Relaxed structures from a DFT study of PH3 adsorbed on Mo/N-terminated β-Mo2N(001)

They can include metastable forms and reference structures, such as a clean host or a free molecule. Learned potentials proposed many of the starting structures, and made any amorphous part.

A slab (H3Mo72N36P), relaxed in rev-vdW-DF2 with the first 72 atoms held:
112
Lattice="12.0037 0 0 -3.0009 9.0027 0 0 0 27.5" pbc="T T F"
Mo 1.511 1.5 6
Mo 7.512 1.5 6
Mo -1.49 4.501 6
Mo 4.511 4.501 6
Mo 1.51 7.502 6
Mo 7.512 7.502 6
N 0.01 0 6.094
N 6.012 0 6.094
N 3.011 3.001 6.094
N 9.013 3.001 6.094
N 0.01 6.002 6.094
N 6.012 6.002 6.094
Mo 4.511 1.5 6.189
Mo 10.513 1.5 6.189
Mo 1.511 4.501 6.189
Mo 7.512 4.501 6.189
Mo -1.49 7.502 6.189
Mo 4.511 7.502 6.189
Mo 3.011 0 7.997
Mo 9.013 0 7.997
Mo 0.01 3.001 7.997
Mo 6.012 3.001 7.997
Mo 3.011 6.002 7.997
Mo 9.013 6.002 7.997
N 1.511 1.5 8.091
N 7.512 1.5 8.091
N -1.49 4.501 8.091
N 4.511 4.501 8.091
N 1.51 7.502 8.091
N 7.512 7.502 8.091
Mo 0.01 0 8.185
Mo 6.012 0 8.185
Mo 3.011 3.001 8.185
Mo 9.013 3.001 8.185
Mo 0.01 6.002 8.185
Mo 6.012 6.002 8.185
Mo 4.511 1.5 9.993
Mo 10.513 1.5 9.993
Mo 1.511 4.501 9.993
Mo 7.512 4.501 9.993
Mo -1.49 7.502 9.993
Mo 4.511 7.502 9.993
N 3.011 0 10.088
N 9.013 0 10.088
N 0.01 3.001 10.088
N 6.012 3.001 10.088
N 3.011 6.002 10.088
N 9.013 6.002 10.088
Mo 1.511 1.5 10.182
Mo 7.512 1.5 10.182
Mo -1.49 4.501 10.182
Mo 4.511 4.501 10.182
Mo 1.51 7.502 10.182
Mo 7.512 7.502 10.182
Mo 0.01 0 11.99
Mo 6.012 0 11.99
Mo 3.011 3.001 11.99
Mo 9.013 3.001 11.99
Mo 0.01 6.002 11.99
Mo 6.012 6.002 11.99
N 4.511 1.5 12.084
N 10.513 1.5 12.084
N 1.511 4.501 12.084
N 7.512 4.501 12.084
N -1.49 7.502 12.084
N 4.511 7.502 12.084
Mo 3.011 0 12.178
Mo 9.013 0 12.178
Mo 0.01 3.001 12.178
Mo 6.012 3.001 12.178
Mo 3.011 6.002 12.178
Mo 9.013 6.002 12.178
N 0.008 0.001 14.059
N 6.013 0 14.06
N 3.011 3.001 14.063
N 9.012 2.996 14.059
N 0.009 6.002 14.063
N 6.013 6.006 14.059
Mo 1.511 1.5 14.162
Mo 7.505 1.507 14.154
Mo -1.488 4.498 14.157
Mo 4.509 4.505 14.156
Mo 1.509 7.503 14.161
Mo 7.517 7.495 14.155
Mo 4.515 1.504 14.263
Mo 10.54 1.526 14.255
Mo 1.509 4.5 14.268
Mo 7.513 4.502 14.262
Mo -1.493 7.5 14.263
Mo 4.49 7.483 14.256
Mo 3.013 0.001 15.984
Mo 9.022 0.01 16.036
Mo 0.015 3 15.983
Mo 6.007 3.011 15.989
Mo 3.01 6.007 15.981
Mo 9.019 5.996 15.99
Mo 0.028 0.005 16.053
Mo 3.016 2.993 16.062
Mo 9.02 3.02 16.054
Mo 0.001 6.007 16.062
Mo 5.997 5.982 16.055
Mo 2.994 8.989 16.055
N 1.517 1.5 16.334
N 7.478 1.529 16.283
N -1.476 4.495 16.332
N 4.493 4.505 16.33
N 1.501 7.498 16.332
N 7.537 7.467 16.285
P 9.025 0.017 18.511
H 7.814 0.348 19.185
H 6.302 7.798 19.189
H 9.888 0.843 19.294

A slab (H3Mo72N36P), relaxed in rev-vdW-DF2 with the first 72 atoms held:
112
Lattice="12.0037 0 0 -3.0009 9.0027 0 0 0 27.5" pbc="T T F"
Mo 1.511 1.5 6
Mo 7.512 1.5 6
Mo -1.49 4.501 6
Mo 4.511 4.501 6
Mo 1.51 7.502 6
Mo 7.512 7.502 6
N 0.01 0 6.094
N 6.012 0 6.094
N 3.011 3.001 6.094
N 9.013 3.001 6.094
N 0.01 6.002 6.094
N 6.012 6.002 6.094
Mo 4.511 1.5 6.189
Mo 10.513 1.5 6.189
Mo 1.511 4.501 6.189
Mo 7.512 4.501 6.189
Mo -1.49 7.502 6.189
Mo 4.511 7.502 6.189
Mo 3.011 0 7.997
Mo 9.013 0 7.997
Mo 0.01 3.001 7.997
Mo 6.012 3.001 7.997
Mo 3.011 6.002 7.997
Mo 9.013 6.002 7.997
N 1.511 1.5 8.091
N 7.512 1.5 8.091
N -1.49 4.501 8.091
N 4.511 4.501 8.091
N 1.51 7.502 8.091
N 7.512 7.502 8.091
Mo 0.01 0 8.185
Mo 6.012 0 8.185
Mo 3.011 3.001 8.185
Mo 9.013 3.001 8.185
Mo 0.01 6.002 8.185
Mo 6.012 6.002 8.185
Mo 4.511 1.5 9.993
Mo 10.513 1.5 9.993
Mo 1.511 4.501 9.993
Mo 7.512 4.501 9.993
Mo -1.49 7.502 9.993
Mo 4.511 7.502 9.993
N 3.011 0 10.088
N 9.013 0 10.088
N 0.01 3.001 10.088
N 6.012 3.001 10.088
N 3.011 6.002 10.088
N 9.013 6.002 10.088
Mo 1.511 1.5 10.182
Mo 7.512 1.5 10.182
Mo -1.49 4.501 10.182
Mo 4.511 4.501 10.182
Mo 1.51 7.502 10.182
Mo 7.512 7.502 10.182
Mo 0.01 0 11.99
Mo 6.012 0 11.99
Mo 3.011 3.001 11.99
Mo 9.013 3.001 11.99
Mo 0.01 6.002 11.99
Mo 6.012 6.002 11.99
N 4.511 1.5 12.084
N 10.513 1.5 12.084
N 1.511 4.501 12.084
N 7.512 4.501 12.084
N -1.49 7.502 12.084
N 4.511 7.502 12.084
Mo 3.011 0 12.178
Mo 9.013 0 12.178
Mo 0.01 3.001 12.178
Mo 6.012 3.001 12.178
Mo 3.011 6.002 12.178
Mo 9.013 6.002 12.178
N 6.012 6.002 14.017
N 6.013 -0.001 14.064
N 3.011 3.003 14.065
N 9.01 3.001 14.064
N 0.01 6.002 14.062
Mo 7.495 7.484 14.146
N -2.991 9.001 14.063
Mo 1.509 1.5 14.169
Mo 7.513 1.5 14.166
Mo -1.495 4.504 14.163
Mo 4.53 4.521 14.156
Mo 1.514 7.501 14.164
Mo 4.516 1.508 14.266
Mo 10.509 1.494 14.266
Mo 1.517 4.507 14.264
Mo 7.51 4.506 14.276
Mo -1.497 7.497 14.263
Mo 4.514 7.499 14.275
Mo 9.016 0.006 15.985
Mo 0.008 3.004 15.977
Mo 6.004 2.988 15.983
Mo 2.994 5.994 15.984
Mo 9.021 6.005 15.986
Mo 0.012 8.998 15.977
Mo 0.034 0.025 16.061
Mo 6.011 0.003 16.058
Mo 2.99 2.979 16.062
Mo 9.017 3 16.058
Mo 0.008 6.004 16.059
Mo 6.011 6.002 16.128
N 1.512 1.502 16.347
N 7.513 1.502 16.333
N -1.488 4.5 16.328
N 4.491 4.482 16.284
N 1.51 7.505 16.329
N 7.535 7.524 16.267
P 6.064 6.043 18.62
H 7.019 6.925 19.198
H 6.379 4.883 19.387
H 4.938 6.438 19.402

A slab (H3Mo72N36P), relaxed in rev-vdW-DF2 with the first 72 atoms held:
112
Lattice="12.0037 0 0 -3.0009 9.0027 0 0 0 27.5" pbc="T T F"
Mo 1.511 1.5 6
Mo 7.512 1.5 6
Mo -1.49 4.501 6
Mo 4.511 4.501 6
Mo 1.51 7.502 6
Mo 7.512 7.502 6
N 0.01 0 6.094
N 6.012 0 6.094
N 3.011 3.001 6.094
N 9.013 3.001 6.094
N 0.01 6.002 6.094
N 6.012 6.002 6.094
Mo 4.511 1.5 6.189
Mo 10.513 1.5 6.189
Mo 1.511 4.501 6.189
Mo 7.512 4.501 6.189
Mo -1.49 7.502 6.189
Mo 4.511 7.502 6.189
Mo 3.011 0 7.997
Mo 9.013 0 7.997
Mo 0.01 3.001 7.997
Mo 6.012 3.001 7.997
Mo 3.011 6.002 7.997
Mo 9.013 6.002 7.997
N 1.511 1.5 8.091
N 7.512 1.5 8.091
N -1.49 4.501 8.091
N 4.511 4.501 8.091
N 1.51 7.502 8.091
N 7.512 7.502 8.091
Mo 0.01 0 8.185
Mo 6.012 0 8.185
Mo 3.011 3.001 8.185
Mo 9.013 3.001 8.185
Mo 0.01 6.002 8.185
Mo 6.012 6.002 8.185
Mo 4.511 1.5 9.993
Mo 10.513 1.5 9.993
Mo 1.511 4.501 9.993
Mo 7.512 4.501 9.993
Mo -1.49 7.502 9.993
Mo 4.511 7.502 9.993
N 3.011 0 10.088
N 9.013 0 10.088
N 0.01 3.001 10.088
N 6.012 3.001 10.088
N 3.011 6.002 10.088
N 9.013 6.002 10.088
Mo 1.511 1.5 10.182
Mo 7.512 1.5 10.182
Mo -1.49 4.501 10.182
Mo 4.511 4.501 10.182
Mo 1.51 7.502 10.182
Mo 7.512 7.502 10.182
Mo 0.01 0 11.99
Mo 6.012 0 11.99
Mo 3.011 3.001 11.99
Mo 9.013 3.001 11.99
Mo 0.01 6.002 11.99
Mo 6.012 6.002 11.99
N 4.511 1.5 12.084
N 10.513 1.5 12.084
N 1.511 4.501 12.084
N 7.512 4.501 12.084
N -1.49 7.502 12.084
N 4.511 7.502 12.084
Mo 3.011 0 12.178
Mo 9.013 0 12.178
Mo 0.01 3.001 12.178
Mo 6.012 3.001 12.178
Mo 3.011 6.002 12.178
Mo 9.013 6.002 12.178
N 3.011 3.001 14.017
N 0.01 0.001 14.063
N 6.011 0.001 14.064
Mo 1.527 1.518 14.146
N 9.013 3.001 14.062
N 0.012 6.002 14.063
N 6.011 6 14.065
Mo 7.509 1.502 14.164
Mo -1.486 4.499 14.163
Mo 4.492 4.482 14.156
Mo 1.51 7.503 14.166
Mo 7.513 7.503 14.169
Mo 4.509 1.503 14.275
Mo 10.52 1.505 14.263
Mo 1.512 4.497 14.276
Mo 7.506 4.496 14.264
Mo -1.487 7.509 14.265
Mo 4.507 7.494 14.266
Mo 9.011 0.004 15.977
Mo 0.002 2.997 15.986
Mo 6.029 3.009 15.984
Mo 3.018 6.015 15.983
Mo 9.015 5.998 15.977
Mo 0.007 8.996 15.985
Mo 3.012 3 16.128
Mo 9.015 2.999 16.059
Mo 0.005 6.003 16.058
Mo 6.033 6.024 16.062
Mo 3.012 9 16.058
Mo 8.989 8.977 16.061
N 1.488 1.478 16.267
N 7.513 1.498 16.329
N -1.493 4.503 16.328
N 4.532 4.52 16.284
N 1.51 7.5 16.333
N 7.51 7.501 16.347
P 2.964 2.957 18.62
H 2.037 2.045 19.199
H 4.104 2.593 19.396
H 2.617 4.104 19.393
